Relaxed crystal structures

ErTiO3Cl (C2/m), relaxed in r2SCAN:
{"group": "C2/m", "cell": {"a": 9.765, "b": 3.86, "c": 9.7, "beta": 106.71}, "sites": [["Er", "4i", 0.2234, 0, 0.204], ["Ti", "4i", 0.3818, 0, 0.5718], ["O", "4i", 0.1687, 0, 0.4336], ["O", "4i", 0.3492, 0, 0.7515], ["O", "4i", 0.4219, 0, 0.3743], ["Cl", "4i", 0.1134, 0, 0.9049]]}

ErBi2O4I (P4/mmm), relaxed in r2SCAN:
{"group": "P4/mmm", "cell": {"a": 3.888, "c": 9.667}, "sites": [["Er", "1a", 0, 0, 0], ["Bi", "2h", 0.5, 0.5, 0.2532], ["O", "4i", 0, 0.5, 0.1394], ["I", "1b", 0, 0, 0.5]]}

ErMoO4Br (P-1), relaxed in r2SCAN:
{"group": "P-1", "cell": {"a": 6.903, "b": 7.175, "c": 10.743, "alpha": 102.69, "beta": 107.92, "gamma": 95.28}, "sites": [["Er", "2i", 0.1217, 0.3355, 0.2339], ["Er", "2i", 0.1666, 0.0996, 0.7315], ["Mo", "2i", 0.2251, 0.8172, 0.1336], ["Mo", "2i", 0.2713, 0.5846, 0.6265], ["O", "2i", 0.09, 0.0098, 0.1843], ["O", "2i", 0.148, 0.6291, 0.1987], ["O", "2i", 0.1564, 0.7779, 0.7031], ["O", "2i", 0.1544, 0.7367, 0.9576], ["O", "2i", 0.167, 0.503, 0.4484], ["O", "2i", 0.2281, 0.3928, 0.697], ["O", "2i", 0.4628, 0.3459, 0.3315], ["O", "2i", 0.507, 0.1084, 0.7959], ["Br", "2i", 0.2361, -0.0075, 0.478], ["Br", "2i", 0.3138, 0.2806, 0.0166]]}

ErPaO4 (P4/mmm), relaxed in r2SCAN:
{"group": "P4/mmm", "cell": {"a": 3.773, "c": 5.32}, "sites": [["Er", "1a", 0, 0, 0], ["Pa", "1d", 0.5, 0.5, 0.5], ["O", "4i", 0, 0.5, 0.2568]]}

Er2O2Se (P-3m1), relaxed in r2SCAN:
{"group": "P-3m1", "cell": {"a": 3.777, "c": 6.723}, "sites": [["Er", "2d", "1/3", "2/3", 0.2918], ["O", "2d", "1/3", "2/3", 0.6253], ["Se", "1a", 0, 0, 0]]}

ErBi2O4Cl (P4/mmm), relaxed in r2SCAN:
{"group": "P4/mmm", "cell": {"a": 3.839, "c": 8.956}, "sites": [["Er", "1a", 0, 0, 0], ["Bi", "2h", 0.5, 0.5, 0.2761], ["O", "4i", 0, 0.5, 0.1513], ["Cl", "1b", 0, 0, 0.5]]}

ErMoO4Cl (C2/m), relaxed in r2SCAN:
{"group": "C2/m", "cell": {"a": 10.157, "b": 7.16, "c": 6.783, "beta": 107.43}, "sites": [["Er", "4i", 0.2229, 0, 0.1103], ["Mo", "4i", 0.3625, 0, 0.7314], ["O", "4i", 0.2956, 0, 0.4635], ["O", "4i", 0.4569, 0, 0.1985], ["O", "8j", 0.2008, 0.309, 0.1536], ["Cl", "4i", 0.009, 0, 0.7644]]}

ErBi3O6 (R-3), relaxed in r2SCAN:
{"group": "R-3", "cell": {"a": 10.346, "c": 11.028}, "sites": [["Er", "3a", 0, 0, 0], ["Er", "3b", 0, 0, 0.5], ["Bi", "18f", 0.0493, 0.2566, 0.2066], ["O", "18f", 0.0214, 0.1741, 0.8675], ["O", "18f", 0.0517, 0.2026, 0.3917]]}

NaErTi2O6 (Pmn21), relaxed in r2SCAN:
{"group": "Pmn2_1", "cell": {"a": 7.532, "b": 5.478, "c": 5.254}, "sites": [["Na", "2a", 0, 0.2146, 0], ["Er", "2a", 0, 0.6762, 0.4775], ["Ti", "4b", 0.2474, 0.2345, 0.4827], ["O", "2a", 0, 0.2761, 0.5753], ["O", "2a", 0, 0.7771, 0.8898], ["O", "4b", 0.1957, 0.9419, 0.3079], ["O", "4b", 0.2082, 0.4615, 0.2146]]}
